Relaxed structures from a DFT study of RhF adsorbed on Rh(111) precovered with 23.8 B per nm²

They can include metastable forms and reference structures, such as a clean host or a free molecule. Learned potentials proposed many of the starting structures, and made any amorphous part.

A slab (B24FRh65), relaxed in rev-vdW-DF2 with the first 32 atoms held:
90
Lattice="10.7803 0 0 -5.3901 9.336 0 0 0 25" pbc="T T F"
Rh 0 1.556 6
Rh 2.695 1.556 6
Rh 5.39 1.556 6
Rh 8.085 1.556 6
Rh -1.347 3.89 6
Rh 1.347 3.89 6
Rh 4.043 3.89 6
Rh 6.738 3.89 6
Rh -2.695 6.224 6
Rh 0 6.224 6
Rh 2.695 6.224 6
Rh 5.39 6.224 6
Rh -4.043 8.558 6
Rh -1.348 8.558 6
Rh 1.348 8.558 6
Rh 4.043 8.558 6
Rh 1.347 0.778 8.2
Rh 4.043 0.778 8.2
Rh 6.738 0.778 8.2
Rh 9.433 0.778 8.2
Rh 0 3.112 8.2
Rh 2.695 3.112 8.2
Rh 5.39 3.112 8.2
Rh 8.085 3.112 8.2
Rh -1.347 5.446 8.2
Rh 1.347 5.446 8.2
Rh 4.043 5.446 8.2
Rh 6.738 5.446 8.2
Rh -2.695 7.78 8.2
Rh 0 7.78 8.2
Rh 2.695 7.78 8.2
Rh 5.39 7.78 8.2
Rh 4.07 2.344 10.304
Rh 6.726 2.374 10.296
Rh -0.011 4.686 10.323
Rh 8.063 0.029 10.382
Rh 1.375 2.284 10.377
Rh 8.072 4.625 10.432
Rh -4.005 6.984 10.373
Rh -1.352 6.982 10.425
Rh 1.317 7.043 10.394
Rh -5.389 9.334 10.412
Rh -2.63 9.326 10.425
Rh 2.655 4.653 10.461
Rh 3.979 6.962 10.457
Rh 5.398 0.013 10.564
Rh -1.307 2.299 10.569
Rh 5.401 4.656 10.733
B 5.42 7.652 11.797
B 2.81 2.991 11.938
B -1.241 5.305 11.908
B 0.377 1.49 12.03
B 6.905 3.634 12.01
B 1.651 8.422 11.998
B 3.82 4.746 12.192
B 9.207 1.504 12.494
Rh 0.867 3.704 12.527
Rh 7.135 1.378 12.602
Rh 4.18 1.436 12.673
Rh -3.14 6.095 12.749
Rh 2.212 6.232 12.717
Rh -1.416 8.222 12.716
Rh -4.038 8.892 12.737
Rh 3.758 8.735 12.901
Rh -1.911 3.53 13.017
Rh 4.911 6.199 13.205
Rh 5.929 3.618 13.819
Rh 3.177 3.708 13.933
Rh -0.467 5.708 13.871
Rh -0.13 1.555 14.038
Rh 1.114 8.531 14.03
B 5.912 1.391 14.24
B 1.232 4.633 14.628
B 6.34 5.615 14.597
B -2.245 6.921 14.556
B -0.628 7.676 14.646
B 4.639 0.296 14.67
B 4.416 2.151 14.661
B 1.317 2.941 14.695
B 1.41 6.348 14.669
B 2.75 7.343 14.659
B 5.564 8.905 14.669
B 4.283 7.758 14.77
Rh 2.514 1.147 14.908
B -0.294 3.653 14.907
B -3.603 8.355 14.874
B 5.877 7.26 15.027
B -1.993 8.532 15.068
Rh -2.713 4.96 15.191
F -0.938 3.64 16.155

A slab (B24FRh65), relaxed in rev-vdW-DF2 with the first 32 atoms held:
90
Lattice="10.7803 0 0 -5.3901 9.336 0 0 0 25" pbc="T T F"
Rh 0 1.556 6
Rh 2.695 1.556 6
Rh 5.39 1.556 6
Rh 8.085 1.556 6
Rh -1.347 3.89 6
Rh 1.347 3.89 6
Rh 4.043 3.89 6
Rh 6.738 3.89 6
Rh -2.695 6.224 6
Rh 0 6.224 6
Rh 2.695 6.224 6
Rh 5.39 6.224 6
Rh -4.043 8.558 6
Rh -1.348 8.558 6
Rh 1.348 8.558 6
Rh 4.043 8.558 6
Rh 1.347 0.778 8.2
Rh 4.043 0.778 8.2
Rh 6.738 0.778 8.2
Rh 9.433 0.778 8.2
Rh 0 3.112 8.2
Rh 2.695 3.112 8.2
Rh 5.39 3.112 8.2
Rh 8.085 3.112 8.2
Rh -1.347 5.446 8.2
Rh 1.347 5.446 8.2
Rh 4.043 5.446 8.2
Rh 6.738 5.446 8.2
Rh -2.695 7.78 8.2
Rh 0 7.78 8.2
Rh 2.695 7.78 8.2
Rh 5.39 7.78 8.2
Rh 4.096 2.359 10.298
Rh 6.718 2.39 10.312
Rh 0.024 4.673 10.294
Rh 8.078 0.057 10.435
Rh -1.311 2.337 10.369
Rh 1.376 2.294 10.429
Rh 8.1 4.622 10.407
Rh -4.012 6.976 10.396
Rh -1.337 6.988 10.392
Rh 1.33 7.049 10.397
Rh 3.971 6.961 10.423
Rh -0.005 0.016 10.47
Rh 2.704 4.67 10.459
Rh -2.639 9.333 10.477
Rh 5.409 0.013 10.578
Rh 5.421 4.686 10.797
B 5.33 7.597 11.785
B 2.841 3.015 11.947
B -1.169 5.377 11.872
B 1.607 8.435 12.003
B 6.928 3.646 12.068
B 1.858 1.178 12.211
B 9.302 1.321 12.165
B 3.873 4.828 12.244
Rh 0.991 3.902 12.49
Rh 4.075 1.405 12.635
Rh 7.147 1.413 12.632
Rh 2.301 6.277 12.723
Rh -1.419 8.105 12.717
Rh -1.742 3.396 12.801
Rh -3.121 5.846 12.779
Rh -3.996 8.555 12.826
Rh 3.772 8.703 12.934
Rh 5.015 6.247 13.423
Rh 0.097 1.499 13.618
Rh 6.044 3.667 13.894
Rh -0.509 5.715 13.872
Rh 3.256 3.767 13.974
Rh 1.074 8.524 14.03
B 5.911 1.33 14.252
B -0.191 3.574 14.269
B -2.226 6.754 14.458
B 4.468 2.162 14.633
B 6.663 5.655 14.58
B -0.712 7.702 14.648
B 5.374 8.981 14.57
B 4.575 0.223 14.695
B 1.35 2.915 14.668
B 1.191 4.592 14.697
B 1.394 6.271 14.672
B 2.663 7.311 14.743
Rh 2.542 1.167 14.822
B 4.179 7.736 14.888
B -2.157 8.454 15.123
B -3.83 8.639 15.14
B 5.752 7.449 15.257
Rh -3.358 6.742 16.183
F 7.336 5.425 17.568

A slab (B24FRh65), relaxed in rev-vdW-DF2 with the first 32 atoms held:
90
Lattice="10.7803 0 0 -5.3901 9.336 0 0 0 25" pbc="T T F"
Rh 0 1.556 6
Rh 2.695 1.556 6
Rh 5.39 1.556 6
Rh 8.085 1.556 6
Rh -1.347 3.89 6
Rh 1.347 3.89 6
Rh 4.043 3.89 6
Rh 6.738 3.89 6
Rh -2.695 6.224 6
Rh 0 6.224 6
Rh 2.695 6.224 6
Rh 5.39 6.224 6
Rh -4.043 8.558 6
Rh -1.348 8.558 6
Rh 1.348 8.558 6
Rh 4.043 8.558 6
Rh 1.347 0.778 8.2
Rh 4.043 0.778 8.2
Rh 6.738 0.778 8.2
Rh 9.433 0.778 8.2
Rh 0 3.112 8.2
Rh 2.695 3.112 8.2
Rh 5.39 3.112 8.2
Rh 8.085 3.112 8.2
Rh -1.347 5.446 8.2
Rh 1.347 5.446 8.2
Rh 4.043 5.446 8.2
Rh 6.738 5.446 8.2
Rh -2.695 7.78 8.2
Rh 0 7.78 8.2
Rh 2.695 7.78 8.2
Rh 5.39 7.78 8.2
Rh 5.382 0 10.337
Rh 2.749 0.023 10.429
Rh 8.06 0.037 10.409
Rh 1.365 2.318 10.351
Rh 9.426 2.339 10.364
Rh 4.011 2.386 10.449
Rh 6.676 2.358 10.418
Rh 0.084 4.652 10.409
Rh 2.703 4.725 10.371
Rh -3.967 6.959 10.413
Rh -1.33 7.005 10.356
Rh 1.321 7.044 10.428
Rh 4.009 7.001 10.409
Rh 0.018 0.048 10.506
Rh -2.687 4.663 10.476
Rh 5.382 4.671 10.472
B 5.462 7.648 11.765
B -0.951 5.656 11.913
B 2.116 8.241 12.014
B 9.893 1.307 12.071
B 7.386 3.521 12.086
B 3.855 4.434 12.134
B 1.879 1.348 12.191
B 3.515 2.608 12.522
Rh 1.598 3.687 12.532
Rh 5.203 1.356 12.563
Rh -1.104 8.235 12.607
Rh 7.885 1.494 12.678
Rh -1.264 3.664 12.687
Rh 2.524 6.271 12.721
Rh -3.759 8.64 12.797
Rh 5.185 5.886 12.872
Rh -2.865 5.979 13.005
Rh 4.187 8.668 13.055
Rh 0.293 1.617 13.758
Rh 6.498 3.57 13.919
Rh -0.143 5.884 13.852
Rh 1.518 8.566 13.991
Rh 2.976 1.252 14.238
B 6.504 1.38 14.335
B 0.16 3.745 14.255
Rh 3.693 3.888 14.267
B -1.917 7.204 14.333
B 4.96 2.157 14.546
B 6.534 5.586 14.467
B 1.72 3.039 14.64
B -0.314 7.876 14.6
B -4.942 9.084 14.572
B 5.135 0.374 14.71
B 1.489 4.73 14.749
B 1.855 6.349 14.744
B 3.174 7.324 14.739
B 4.637 7.986 15.041
B -3.264 8.526 14.972
B -1.654 8.74 15.06
B 6.177 7.747 15.587
Rh 5.062 6.079 15.685
F 4.03 4.419 16.369

A slab (B24FRh65), relaxed in rev-vdW-DF2 with the first 32 atoms held:
90
Lattice="10.7803 0 0 -5.3901 9.336 0 0 0 25" pbc="T T F"
Rh 0 1.556 6
Rh 2.695 1.556 6
Rh 5.39 1.556 6
Rh 8.085 1.556 6
Rh -1.347 3.89 6
Rh 1.347 3.89 6
Rh 4.043 3.89 6
Rh 6.738 3.89 6
Rh -2.695 6.224 6
Rh 0 6.224 6
Rh 2.695 6.224 6
Rh 5.39 6.224 6
Rh -4.043 8.558 6
Rh -1.348 8.558 6
Rh 1.348 8.558 6
Rh 4.043 8.558 6
Rh 1.347 0.778 8.2
Rh 4.043 0.778 8.2
Rh 6.738 0.778 8.2
Rh 9.433 0.778 8.2
Rh 0 3.112 8.2
Rh 2.695 3.112 8.2
Rh 5.39 3.112 8.2
Rh 8.085 3.112 8.2
Rh -1.347 5.446 8.2
Rh 1.347 5.446 8.2
Rh 4.043 5.446 8.2
Rh 6.738 5.446 8.2
Rh -2.695 7.78 8.2
Rh 0 7.78 8.2
Rh 2.695 7.78 8.2
Rh 5.39 7.78 8.2
Rh 4.088 2.347 10.306
Rh 6.725 2.376 10.293
Rh 0.001 4.685 10.299
Rh 8.089 0.039 10.426
Rh -1.315 2.334 10.396
Rh 1.363 2.306 10.418
Rh 2.682 4.667 10.447
Rh -3.995 6.97 10.41
Rh -1.331 6.981 10.384
Rh 1.329 7.048 10.384
Rh 3.981 6.957 10.428
Rh 0.011 0.027 10.5
Rh -2.683 4.646 10.47
Rh -2.622 9.323 10.468
Rh 5.419 0.027 10.554
Rh 5.418 4.652 10.684
B 5.361 7.642 11.767
B 2.768 3.002 11.947
B -1.176 5.376 11.931
B 6.943 3.62 11.987
B 1.563 8.441 11.987
B 1.785 1.15 12.152
B 9.308 1.302 12.206
B 3.83 4.686 12.178
Rh 0.937 3.916 12.501
Rh 7.172 1.369 12.601
Rh 3.972 1.395 12.654
Rh 2.216 6.284 12.724
Rh -1.33 8.11 12.671
Rh -1.763 3.379 12.844
Rh -3.147 5.845 12.945
Rh -3.947 8.545 12.877
Rh 3.814 8.654 12.967
Rh 4.928 6.09 13.131
Rh 0.122 1.472 13.652
Rh 5.941 3.52 13.761
Rh 3.212 3.78 14.002
Rh -0.597 5.707 13.95
Rh 1.1 8.527 14.03
B 5.946 1.349 14.254
B -0.207 3.576 14.298
B -2.366 7.164 14.324
B 6.431 5.369 14.513
B 5.458 8.91 14.527
B 4.446 2.138 14.637
B 2.731 7.329 14.603
B 4.644 0.289 14.711
B 1.336 2.926 14.686
B 1.175 4.628 14.68
B 1.354 6.333 14.654
B -0.694 7.714 14.668
B 4.31 7.602 14.889
Rh 2.563 1.204 14.958
B -3.637 8.463 15.097
B -2.009 8.587 15.228
B 5.825 7.587 15.586
Rh 5.061 5.802 15.834
F 5.019 5 17.568
